Relaxed structures: C2/m Al2O3(100) on F-43m GaAs(100)

2 cells of Al2O3(100) on 2 of GaAs(100), with [010] along [001]; the film is strained by +0.7% and −2.7% in the plane and +1.0% along its normal. The learned potential PET-MAD placed the film on the substrate, for up to three pairs of terminations. DFT then relaxed up to 6 Å on each side of the interface, with the rest of the substrate held and the rest of the film rigid, and the same atoms of each slab alone.

The interface (32 Al, 16 As, 16 Ga and 48 O atoms), relaxed in r2SCAN+rVV10:
112
Lattice="3.9949 3.9949 0 -3.9949 3.9949 0 0 0 57.6" pbc="T T F"
Ga -3.994 3.994 6.797
As -0.006 2.286 6.892
As -0.003 5.702 6.891
Ga 1.994 1.995 8.399
Ga 1.993 5.991 8.398
As -2 3.992 9.847
As 1.999 3.991 9.845
Ga 0 0 11.254
Ga 0 3.995 11.254
As 0 1.998 12.666
As 0 5.992 12.666
Ga -1.998 1.998 14.079
Ga 1.998 1.998 14.079
As -1.998 3.995 15.491
As 1.997 3.995 15.491
Ga 0 0 16.904
Ga 0 3.995 16.904
As 0 1.998 18.316
As 0 5.992 18.316
Ga -1.998 1.998 19.729
Ga 1.998 1.998 19.729
As -1.998 3.995 21.141
As 1.997 3.995 21.141
Ga -0.001 3.994 22.545
Ga 0 7.986 22.558
As 0.001 2.004 23.955
As 0.008 5.98 23.962
Ga -1.988 2.017 25.387
Ga -1.997 5.961 25.369
As -2.327 3.999 26.855
As 2.204 3.975 26.858
Ga -0.069 4.01 27.356
O 0.172 3.799 29.513
O -1.731 1.777 29.636
O 1.957 2.028 29.67
Al 2.16 3.893 29.739
O -3.974 4.005 29.723
Al 0.118 1.85 29.898
Al -2.852 2.869 30.479
Al -0.914 4.907 30.48
O -1.852 3.868 31.517
O 0.137 5.851 31.5
O 2.064 3.92 31.633
O 0.082 1.942 31.694
Al 1.121 2.907 32.682
Al 3.095 4.88 32.657
O -3.783 3.785 33.448
Al -1.938 3.942 33.389
Al 0.063 5.936 33.384
O -1.778 5.786 33.459
O -1.982 1.982 33.574
O 0.02 3.988 33.584
O -1.825 3.829 35.343
O 0.172 5.827 35.343
Al -1.864 1.864 35.522
O -0.016 2.013 35.474
Al 0.134 3.861 35.522
O 1.981 4.011 35.474
Al -2.912 4.905 36.281
Al -0.915 6.902 36.281
O -1.875 5.865 37.298
O 0.122 7.863 37.298
O -1.95 1.957 37.383
O 0.048 3.954 37.383
Al -0.914 2.919 38.4
Al 1.083 4.916 38.4
O 0.185 1.813 39.207
O 2.183 3.81 39.207
Al -3.96 3.96 39.159
Al -1.963 5.957 39.159
O -1.999 3.996 39.339
O -0.002 5.993 39.339
O -3.839 3.845 41.099
O -1.842 5.843 41.099
O -2.03 2.03 41.23
O -0.032 4.027 41.23
Al -1.88 3.877 41.279
Al 0.117 5.875 41.279
Al 1.066 2.924 42.038
Al 3.064 4.921 42.038
O 0.106 1.887 43.054
O 2.103 3.884 43.054
O -1.966 3.971 43.14
O 0.031 5.968 43.14
Al -2.928 2.935 44.157
Al -0.931 4.932 44.157
Al 0.018 1.978 44.916
Al 2.016 3.976 44.916
O -1.828 1.829 44.963
O 0.169 3.827 44.963
O 1.98 2.014 45.096
O 3.977 4.012 45.096
O 0.137 1.859 46.85
O 2.134 3.856 46.85
O -2.063 4.058 46.955
O -0.065 6.056 46.955
Al -1.906 5.898 47.057
Al 0.092 7.896 47.057
Al -0.959 2.955 47.736
Al 1.038 4.953 47.736
O 0.067 3.926 48.738
O 2.064 5.924 48.738
O -3.968 3.968 48.939
O -1.971 5.966 48.939
Al -2.958 4.956 49.987
Al -0.961 6.953 49.987
Al 0.045 3.949 50.559
Al 2.042 5.946 50.559
O -0.085 2.082 50.826
O -1.829 3.825 50.8
O 1.912 4.079 50.826
O 0.169 5.823 50.8

The strained slab of C2/m Al2O3(100) alone (32 Al and 48 O atoms), relaxed in r2SCAN+rVV10:
80
Lattice="3.9949 3.9949 0 -3.9949 3.9949 0 0 0 34.56" pbc="T T F"
O 1.982 2.01 6.699
O 0.235 3.756 6.673
O 3.979 4.007 6.699
O 2.233 5.753 6.673
Al 0.107 1.887 6.936
Al 2.104 3.885 6.936
Al -0.884 4.876 7.51
Al 1.113 6.873 7.51
O -1.871 3.865 8.555
O 0.126 5.862 8.555
O 0.087 1.907 8.754
O 2.085 3.904 8.755
Al 1.113 2.878 9.757
Al 3.111 4.876 9.757
Al -1.935 3.929 10.44
Al 0.062 5.927 10.44
O -1.777 5.769 10.53
O 0.22 7.766 10.53
O 0.016 3.975 10.639
O 2.014 5.972 10.639
O -1.823 3.822 12.403
O 0.175 5.819 12.403
O -0.014 2.006 12.534
O 1.984 4.004 12.534
Al 0.136 3.854 12.582
Al 2.134 5.851 12.582
Al -2.91 4.897 13.342
Al -0.912 6.895 13.342
O -1.947 1.95 14.443
O 0.05 3.947 14.443
O -1.873 5.858 14.358
O 0.125 7.856 14.358
Al -0.912 2.912 15.46
Al 1.086 4.909 15.46
Al -1.96 5.95 16.219
Al 0.037 7.947 16.219
O 0.188 1.806 16.267
O 2.186 3.803 16.267
O -1.996 3.988 16.399
O 0.001 5.986 16.399
O -3.836 3.838 18.159
O -1.839 5.836 18.159
Al -1.877 3.87 18.339
O -0.03 4.02 18.29
Al 0.12 5.868 18.339
O 1.968 6.017 18.29
Al 1.069 2.916 19.098
Al 3.067 4.914 19.098
O 0.109 1.879 20.115
O 2.106 3.877 20.115
O -1.964 3.963 20.2
O 0.034 5.961 20.2
Al -2.925 2.928 21.217
Al -0.928 4.925 21.217
Al 0.021 1.971 21.976
O 0.172 3.819 22.023
Al 2.019 3.969 21.976
O 2.169 5.817 22.023
O 1.982 2.007 22.156
O 3.98 4.005 22.156
O 0.139 1.851 23.911
O 2.137 3.849 23.911
O -2.06 4.051 24.015
O -0.063 6.048 24.015
Al -1.903 5.891 24.117
Al 0.094 7.888 24.117
Al -0.957 2.948 24.796
Al 1.041 4.945 24.796
O 0.07 3.919 25.799
O 2.067 5.917 25.799
O -1.968 5.958 25.999
O 0.029 7.956 25.999
Al -2.956 4.949 27.047
Al -0.958 6.946 27.047
Al 0.048 3.942 27.619
Al 2.045 5.939 27.619
O -0.082 2.074 27.886
O -1.826 3.818 27.86
O 1.915 4.072 27.886
O 0.171 5.816 27.86

The interface (32 Al, 16 As, 16 Ga and 48 O atoms), relaxed in r2SCAN+rVV10:
112
Lattice="3.9949 3.9949 0 -3.9949 3.9949 0 0 0 60.48" pbc="T T F"
As 0.002 5.972 6.581
Ga -1.498 5.989 8.366
Ga 1.494 5.989 8.372
As -1.999 3.994 9.692
As 1.998 3.991 9.694
Ga 0 0.022 11.125
Ga -0.001 3.974 11.124
As 0 1.998 12.54
As 0 5.992 12.54
Ga -1.998 1.998 13.953
Ga 1.998 1.998 13.953
As -1.998 3.995 15.365
As 1.997 3.995 15.365
Ga 0 0 16.777
Ga 0 3.995 16.777
As 0 1.998 18.19
As 0 5.992 18.19
Ga -1.998 1.998 19.602
Ga 1.998 1.998 19.602
As -1.998 3.995 21.015
As 1.997 3.995 21.015
Ga 0 0 22.427
Ga 0 3.995 22.427
As 0.021 5.992 23.833
As -0.034 1.998 23.854
Ga -1.989 5.993 25.199
Ga 1.966 5.992 25.323
As 2.05 3.928 26.696
As -1.946 4.062 26.695
Ga 0.058 0.486 28.043
Ga 0.056 3.514 28.041
As -0.668 2.001 29.666
O 1.818 2.04 32.695
O 0.065 3.792 32.667
O 3.807 4.03 32.689
O 2.056 5.782 32.671
Al -0.059 1.916 32.902
Al 1.933 3.912 32.933
Al -1.055 4.906 33.51
Al 0.94 6.903 33.509
O -2.043 3.895 34.551
O -0.045 5.893 34.554
O -0.084 1.936 34.735
O 1.912 3.934 34.748
Al 0.938 2.906 35.746
Al 2.94 4.909 35.745
Al -2.108 3.959 36.436
Al -0.111 5.957 36.437
O -1.952 5.799 36.525
O 0.047 7.798 36.524
O -0.157 4.002 36.634
O 1.843 6.002 36.634
O -1.996 3.85 38.399
O 0.002 5.847 38.399
O -0.187 2.034 38.53
O 1.811 4.031 38.53
Al -0.037 3.881 38.578
Al 1.961 5.879 38.578
Al 0.912 0.93 39.338
Al 2.91 2.928 39.338
O -0.123 3.975 40.439
O -2.046 5.886 40.354
O 1.875 5.972 40.439
O -0.048 7.883 40.354
Al -1.085 2.939 41.457
Al 0.913 4.937 41.457
Al 1.862 1.982 42.216
Al 3.859 3.98 42.216
O 0.015 1.833 42.263
O 2.012 3.831 42.263
O -2.17 4.016 42.395
O -0.172 6.013 42.395
O -2.012 5.863 44.156
O -0.015 7.861 44.156
Al -2.05 3.898 44.335
O -0.203 4.047 44.287
Al -0.053 5.895 44.335
O 1.795 6.045 44.287
Al 0.896 2.944 45.094
Al 2.893 4.941 45.094
O -0.064 1.907 46.111
O 1.933 3.904 46.111
O -2.137 3.991 46.196
O -0.139 5.988 46.196
Al -1.101 4.953 47.213
Al 0.897 6.95 47.213
Al -0.152 1.999 47.972
O -0.001 3.847 48.02
Al 1.845 3.996 47.972
O 1.996 5.844 48.02
O 1.809 2.035 48.152
O 3.807 4.032 48.152
O -0.034 1.879 49.907
O 1.964 3.876 49.907
O -2.233 4.079 50.011
O -0.236 6.076 50.011
Al 1.919 1.923 50.113
Al 3.916 3.921 50.113
Al -1.13 2.975 50.793
Al 0.868 4.973 50.793
O -0.103 3.947 51.795
O 1.894 5.944 51.795
O 1.854 1.991 51.996
O 3.851 3.989 51.996
Al 0.866 0.981 53.043
Al 2.864 2.979 53.043
Al -0.125 3.969 53.615
Al 1.872 5.967 53.615
O -0.256 2.102 53.882
O -1.999 3.846 53.856
O 1.742 4.099 53.882
O -0.002 5.843 53.856
